Relaxed structures: P63/mmc TaS2(0001) on R-3m RbPrSe2(0001)

7 cells of TaS2(0001) on 4 of RbPrSe2(0001), with [41-50] along [1-210]; the film is strained by −0.4% and −0.4% in the plane and +0.4% along its normal. The learned potential PET-MAD placed the film on the substrate, for up to three pairs of terminations. DFT then relaxed up to 6 Å on each side of the interface, with the rest of the substrate held and the rest of the film rigid, and the same atoms of each slab alone.

The interface (12 Pr, 12 Rb, 28 S, 24 Se and 14 Ta atoms), relaxed in r2SCAN+rVV10:
90
Lattice="-8.7556 0 0 4.3778 -7.5826 0 0 0 50.4" pbc="T T F"
Rb -2.218 -3.811 7.543
Rb -4.407 -0.019 7.543
Se -4.381 -5.056 9.603
Se -0.006 -5.057 9.568
Se -6.569 -1.265 9.603
Se -2.195 -1.266 9.568
Pr -2.21 -6.33 11.232
Pr 2.205 -6.309 11.201
Pr -4.399 -2.538 11.232
Pr 0.016 -2.518 11.201
Se -2.189 -3.791 12.859
Se 2.189 -3.791 12.859
Se -4.378 0 12.859
Se 0 0 12.859
Rb -4.378 -5.055 15.198
Rb 0 -5.055 15.198
Rb -6.567 -1.264 15.198
Rb -2.189 -1.264 15.198
Se -2.189 -6.319 17.536
Se 2.189 -6.319 17.536
Se -4.378 -2.527 17.536
Se 0 -2.527 17.536
Pr -2.189 -3.791 19.159
Pr 2.189 -3.791 19.159
Pr -4.378 0 19.159
Pr 0 0 19.159
Se -4.378 -5.055 20.782
Se 0 -5.055 20.782
Se -6.567 -1.264 20.782
Se -2.189 -1.264 20.782
Rb -2.189 -6.319 23.12
Rb 2.189 -6.319 23.12
Rb -4.378 -2.527 23.12
Rb 0 -2.527 23.12
Se -4.364 -7.567 25.437
Se -6.557 -3.772 25.442
Se -2.2 -3.794 25.426
Se -4.406 -0.005 25.437
Pr -4.389 -5.051 27.109
Pr 0.004 -5.042 27.071
Pr -6.601 -1.266 27.138
Pr -2.185 -1.251 27.06
Se 2.185 -6.317 28.621
Se -2.173 -6.304 28.679
Se -4.376 -2.499 28.66
Se -0.049 -2.543 28.661
Rb 0.128 -7.535 30.927
Rb -2.338 -3.81 30.927
S 1.687 -6.031 33.734
S -3.92 -4.973 33.733
S -6.406 -2.785 33.695
S -3.282 -1.744 33.726
S -0.155 -0.605 33.716
S -1.417 -7.119 33.777
S -0.779 -3.892 33.767
Ta 0.508 -7.532 35.309
Ta 3.56 -6.415 35.295
Ta -2.071 -5.331 35.331
Ta 1.126 -4.177 35.305
Ta -4.566 -3.174 35.298
Ta -1.357 -2.036 35.3
Ta -7.06 -1.063 35.299
S -1.403 -7.131 36.83
S 1.688 -6.029 36.842
S -0.791 -3.878 36.838
S -3.286 -1.746 36.837
S -3.932 -4.965 36.861
S -6.401 -2.784 36.883
S -0.154 -0.598 36.857
S -3.294 -6.76 39.806
S -0.167 -5.677 39.806
S -5.796 -4.594 39.806
S -2.669 -3.51 39.806
S 0.458 -2.427 39.806
S -5.171 -1.344 39.806
S -2.044 -0.261 39.806
Ta 0.458 -7.485 41.354
Ta 3.585 -6.402 41.354
Ta -2.043 -5.318 41.354
Ta 1.084 -4.235 41.354
Ta -4.545 -3.152 41.354
Ta -1.418 -2.069 41.354
Ta -7.046 -0.985 41.354
S -3.295 -6.762 42.92
S -0.168 -5.678 42.92
S -5.796 -4.595 42.92
S -2.67 -3.512 42.92
S 0.458 -2.429 42.92
S -5.171 -1.346 42.92
S -2.044 -0.262 42.92

The strained slab of P63/mmc TaS2(0001) alone (28 S and 14 Ta atoms), relaxed in r2SCAN+rVV10:
42
Lattice="-8.7556 0 0 4.3778 -7.5826 0 0 0 22.4" pbc="T T F"
S -1.425 -7.109 6.601
S 1.702 -6.026 6.601
S -3.926 -4.943 6.601
S -0.799 -3.859 6.601
S -6.428 -2.776 6.601
S -3.301 -1.693 6.601
S -0.174 -0.609 6.601
Ta 0.463 -7.486 8.163
Ta 3.59 -6.403 8.163
Ta -2.038 -5.32 8.163
Ta 1.088 -4.236 8.163
Ta -4.54 -3.153 8.163
Ta -1.413 -2.069 8.163
Ta -7.042 -0.987 8.163
S -1.422 -7.112 9.716
S 1.705 -6.029 9.716
S -3.923 -4.946 9.716
S -0.796 -3.862 9.716
S -6.425 -2.779 9.716
S -3.298 -1.696 9.716
S -0.171 -0.613 9.716
S -3.304 -6.749 12.685
S -0.177 -5.666 12.685
S -5.805 -4.583 12.685
S -2.678 -3.499 12.685
S 0.449 -2.416 12.685
S -5.18 -1.333 12.685
S -2.053 -0.25 12.685
Ta 0.449 -7.474 14.233
Ta 3.576 -6.391 14.233
Ta -2.053 -5.307 14.233
Ta 1.074 -4.224 14.233
Ta -4.554 -3.141 14.233
Ta -1.427 -2.058 14.233
Ta -7.056 -0.974 14.233
S -3.304 -6.751 15.799
S -0.177 -5.668 15.799
S -5.806 -4.584 15.799
S -2.679 -3.501 15.799
S 0.448 -2.418 15.799
S -5.18 -1.335 15.799
S -2.053 -0.251 15.799
